Relaxed point defects in C (R-3m)

Each is one defect in a periodic cell, named by the atoms that it adds and removes. Nearby atoms may have rearranged, and its site needn't be the most stable one. Unless it was free, the lattice is the bulk crystal's, which may come from another functional.

O in place of one C atom (C59O, charge +2), loosely relaxed in r2SCAN+rVV10:
60
Lattice="-4.5752 -7.9244 0 -9.1504 0 0 -4.5752 -2.6415 -8.1698" pbc="T T T"
C -9.885 -6.505 -7.237
C -8.445 -6.518 -7.229
C -10.569 -5.278 -7.245
C -7.723 -5.31 -7.188
C -8.427 -4.052 -7.185
C -9.827 -4.034 -7.218
C -10.363 -7.615 -6.456
C -8.015 -7.646 -6.46
C -6.548 -5.164 -6.366
C -11.729 -5.126 -6.445
C -10.543 -3.093 -6.422
C -7.719 -3.133 -6.359
C -9.194 -8.34 -5.937
C -11.748 -3.767 -5.913
C -6.512 -3.798 -5.831
C -11.495 -7.464 -5.691
C -6.875 -7.54 -5.706
C -6.22 -6.307 -5.655
C -12.157 -6.205 -5.663
C -9.85 -2.185 -5.646
C -8.434 -2.211 -5.609
C -9.183 -8.868 -4.687
C -12.225 -3.504 -4.678
C -6.001 -3.429 -4.608
C -11.687 -8.163 -4.378
C -6.681 -8.239 -4.403
O -5.607 -6.199 -4.421
C -10.413 -1.654 -4.364
C -12.593 -5.966 -4.332
C -7.933 -1.634 -4.331
C -7.942 -8.967 -3.827
C -10.411 -8.899 -3.82
C -12.907 -4.576 -3.821
C -11.707 -2.4 -3.8
C -6.662 -2.347 -3.775
C -5.25 -4.229 -3.683
C -6.174 -7.127 -3.571
C -12.193 -7.04 -3.52
C -9.185 -1.697 -3.489
C -9.861 -8.355 -2.538
C -8.45 -8.385 -2.542
C -12.169 -4.367 -2.502
C -6.054 -4.251 -2.474
C -11.504 -3.132 -2.503
C -6.852 -3.071 -2.489
C -6.533 -6.768 -2.312
C -9.185 -2.256 -2.258
C -11.734 -6.787 -2.244
C -7.73 -7.458 -1.791
C -6.524 -5.393 -1.791
C -10.554 -7.466 -1.726
C -11.733 -5.427 -1.723
C -10.35 -2.976 -1.74
C -7.992 -2.949 -1.743
C -8.427 -6.514 -0.98
C -7.707 -5.259 -0.994
C -8.42 -4.054 -0.956
C -9.824 -6.525 -0.938
C -10.555 -5.273 -0.931
C -9.872 -4.058 -0.937

O in place of one C atom (C59O, atomic moments summing to 1.2 μB), loosely relaxed in r2SCAN+rVV10:
60
Lattice="-4.5752 -7.9244 0 -9.1504 0 0 -4.5752 -2.6415 -8.1698" pbc="T T T"
C -10.571 -5.29 -7.253
C -9.893 -6.511 -7.247
C -8.449 -6.531 -7.234
C -7.725 -5.324 -7.193
C -8.429 -4.068 -7.18
C -9.828 -4.049 -7.222
C -8.025 -7.66 -6.476
C -10.371 -7.614 -6.454
C -11.744 -5.126 -6.46
C -6.559 -5.18 -6.363
C -10.541 -3.107 -6.425
C -7.722 -3.149 -6.349
C -9.202 -8.337 -5.931
C -11.736 -3.778 -5.914
C -6.518 -3.81 -5.828
C -6.874 -7.561 -5.727
C -11.497 -7.455 -5.684
C -6.226 -6.33 -5.667
C -12.148 -6.191 -5.65
C -9.846 -2.195 -5.647
C -8.439 -2.209 -5.611
C -9.187 -8.875 -4.684
C -12.203 -3.517 -4.668
C -6.007 -3.43 -4.603
C -6.688 -8.255 -4.411
C -11.682 -8.148 -4.369
O -5.633 -6.211 -4.433
C -10.413 -1.657 -4.363
C -12.573 -5.948 -4.315
C -7.933 -1.622 -4.332
C -7.946 -8.972 -3.827
C -10.412 -8.897 -3.813
C -12.896 -4.567 -3.81
C -11.694 -2.411 -3.799
C -6.668 -2.338 -3.778
C -5.209 -4.161 -3.667
C -6.194 -7.129 -3.589
C -12.182 -7.02 -3.51
C -9.184 -1.688 -3.49
C -9.856 -8.354 -2.531
C -8.45 -8.383 -2.539
C -12.162 -4.366 -2.493
C -6.051 -4.236 -2.481
C -11.493 -3.134 -2.497
C -6.85 -3.057 -2.488
C -6.545 -6.763 -2.334
C -9.184 -2.253 -2.263
C -11.757 -6.8 -2.207
C -7.725 -7.455 -1.785
C -6.532 -5.381 -1.818
C -10.554 -7.457 -1.727
C -11.73 -5.431 -1.715
C -10.346 -2.968 -1.73
C -7.992 -2.944 -1.746
C -8.422 -6.509 -0.983
C -7.707 -5.251 -1.008
C -8.419 -4.047 -0.959
C -9.821 -6.516 -0.94
C -10.551 -5.27 -0.924
C -9.867 -4.055 -0.939

O in place of one C atom (C59O, charge +1, atomic moments summing to 0.6 μB), loosely relaxed in r2SCAN+rVV10:
60
Lattice="-4.5752 -7.9244 0 -9.1504 0 0 -4.5752 -2.6415 -8.1698" pbc="T T T"
C -9.878 -6.519 -7.223
C -8.432 -6.517 -7.227
C -10.574 -5.3 -7.221
C -7.736 -5.306 -7.247
C -9.852 -4.044 -7.226
C -8.46 -4.049 -7.233
C -10.326 -7.611 -6.424
C -7.97 -7.599 -6.414
C -11.728 -5.155 -6.41
C -6.567 -5.163 -6.449
C -10.548 -3.101 -6.41
C -7.758 -3.131 -6.402
C -9.144 -8.305 -5.895
C -11.74 -3.779 -5.891
C -6.613 -3.831 -5.863
C -11.464 -7.468 -5.651
C -6.811 -7.461 -5.673
C -6.097 -6.245 -5.711
C -12.148 -6.235 -5.649
C -9.852 -2.176 -5.641
C -8.44 -2.219 -5.615
C -9.135 -8.854 -4.658
C -12.211 -3.484 -4.663
C -6.082 -3.559 -4.629
C -5.329 -6.02 -4.458
C -11.665 -8.204 -4.354
C -6.602 -8.158 -4.361
C -12.875 -6.052 -4.375
C -10.384 -1.616 -4.353
C -7.895 -1.673 -4.326
C -5.24 -4.563 -4.105
C -10.364 -8.937 -3.796
C -7.89 -8.902 -3.804
C -12.906 -4.54 -3.827
C -11.685 -2.364 -3.798
C -6.584 -2.436 -3.75
C -12.226 -7.089 -3.508
C -6.051 -6.991 -3.531
C -9.149 -1.714 -3.496
C -9.837 -8.365 -2.516
C -8.422 -8.335 -2.523
C -12.21 -4.342 -2.508
C -11.509 -3.109 -2.507
C -6.855 -3.102 -2.433
C -11.766 -6.801 -2.276
C -6.562 -6.651 -2.306
C -9.18 -2.275 -2.271
O -6.025 -4.197 -2.144
C -7.74 -7.387 -1.775
C -11.76 -5.422 -1.754
C -10.562 -7.463 -1.75
C -6.613 -5.354 -1.666
C -10.362 -2.967 -1.746
C -8.011 -2.977 -1.737
C -9.87 -6.524 -0.941
C -8.473 -6.509 -0.94
C -10.603 -5.275 -0.944
C -7.778 -5.247 -0.899
C -9.915 -4.049 -0.929
C -8.482 -4.046 -0.896

O in place of one C atom (C59O, charge -2), loosely relaxed in r2SCAN+rVV10:
60
Lattice="-4.5752 -7.9244 0 -9.1504 0 0 -4.5752 -2.6415 -8.1698" pbc="T T T"
C -9.894 -6.533 -7.256
C -10.566 -5.313 -7.257
C -8.445 -6.559 -7.237
C -7.727 -5.347 -7.204
C -9.826 -4.07 -7.223
C -8.425 -4.095 -7.181
C -8.023 -7.691 -6.5
C -10.364 -7.629 -6.453
C -11.75 -5.144 -6.472
C -6.562 -5.188 -6.365
C -7.706 -3.174 -6.35
C -10.546 -3.128 -6.441
C -9.194 -8.35 -5.929
C -11.725 -3.804 -5.91
C -6.495 -3.816 -5.854
C -6.86 -7.582 -5.749
C -11.492 -7.467 -5.685
C -6.23 -6.349 -5.68
C -9.839 -2.216 -5.658
C -12.135 -6.201 -5.646
C -8.437 -2.219 -5.624
C -9.182 -8.906 -4.687
C -12.192 -3.539 -4.661
C -5.981 -3.431 -4.608
C -6.683 -8.269 -4.42
C -11.676 -8.156 -4.368
O -5.648 -6.216 -4.446
C -10.411 -1.677 -4.37
C -12.549 -5.962 -4.304
C -7.932 -1.635 -4.338
C -7.939 -8.979 -3.832
C -10.409 -8.909 -3.817
C -12.893 -4.585 -3.815
C -11.681 -2.435 -3.802
C -6.673 -2.348 -3.784
C -5.19 -4.139 -3.68
C -6.202 -7.134 -3.607
C -12.17 -7.023 -3.508
C -9.185 -1.702 -3.5
C -9.85 -8.36 -2.534
C -8.448 -8.382 -2.547
C -12.152 -4.386 -2.498
C -6.031 -4.22 -2.494
C -11.48 -3.158 -2.501
C -6.852 -3.055 -2.493
C -6.548 -6.76 -2.355
C -9.185 -2.263 -2.273
C -11.777 -6.826 -2.171
C -7.708 -7.464 -1.78
C -6.52 -5.375 -1.843
C -7.992 -2.948 -1.753
C -10.553 -7.449 -1.736
C -11.725 -5.459 -1.714
C -10.343 -2.968 -1.719
C -8.403 -6.514 -0.992
C -7.694 -5.252 -1.029
C -8.412 -4.051 -0.965
C -9.806 -6.511 -0.947
C -10.536 -5.279 -0.925
C -9.857 -4.06 -0.947

O in place of one C atom (C59O, charge -1, atomic moments summing to 0.6 μB), loosely relaxed in r2SCAN+rVV10:
60
Lattice="-4.5752 -7.9244 0 -9.1504 0 0 -4.5752 -2.6415 -8.1698" pbc="T T T"
C -9.9 -6.509 -7.233
C -8.459 -6.53 -7.224
C -10.578 -5.287 -7.238
C -7.737 -5.316 -7.193
C -8.438 -4.066 -7.169
C -9.84 -4.041 -7.208
C -8.033 -7.666 -6.485
C -10.374 -7.612 -6.439
C -6.566 -5.162 -6.361
C -11.749 -5.123 -6.444
C -10.556 -3.094 -6.43
C -7.715 -3.146 -6.342
C -9.203 -8.335 -5.921
C -11.741 -3.77 -5.907
C -6.502 -3.791 -5.847
C -6.876 -7.556 -5.738
C -11.502 -7.454 -5.672
C -6.235 -6.323 -5.676
C -12.149 -6.189 -5.633
C -9.847 -2.188 -5.643
C -8.445 -2.196 -5.613
C -9.187 -8.891 -4.681
C -12.212 -3.51 -4.66
C -5.991 -3.412 -4.602
C -6.69 -8.244 -4.414
C -11.683 -8.141 -4.352
O -5.646 -6.2 -4.443
C -10.419 -1.651 -4.359
C -12.568 -5.946 -4.297
C -7.936 -1.613 -4.329
C -7.943 -8.96 -3.823
C -10.411 -8.895 -3.809
C -12.897 -4.565 -3.804
C -11.699 -2.406 -3.792
C -6.678 -2.331 -3.774
C -5.193 -4.115 -3.669
C -6.198 -7.113 -3.597
C -12.18 -7.013 -3.493
C -9.188 -1.673 -3.49
C -8.451 -8.362 -2.54
C -9.852 -8.345 -2.525
C -12.156 -4.362 -2.488
C -6.031 -4.196 -2.481
C -11.488 -3.128 -2.491
C -6.853 -3.032 -2.48
C -6.544 -6.736 -2.342
C -9.189 -2.236 -2.262
C -11.762 -6.8 -2.177
C -7.713 -7.436 -1.783
C -6.52 -5.349 -1.827
C -10.551 -7.438 -1.721
C -11.724 -5.426 -1.707
C -10.345 -2.954 -1.72
C -7.995 -2.92 -1.741
C -8.407 -6.489 -0.988
C -7.696 -5.227 -1.017
C -8.414 -4.025 -0.954
C -9.808 -6.494 -0.938
C -10.54 -5.258 -0.915
C -9.859 -4.041 -0.937
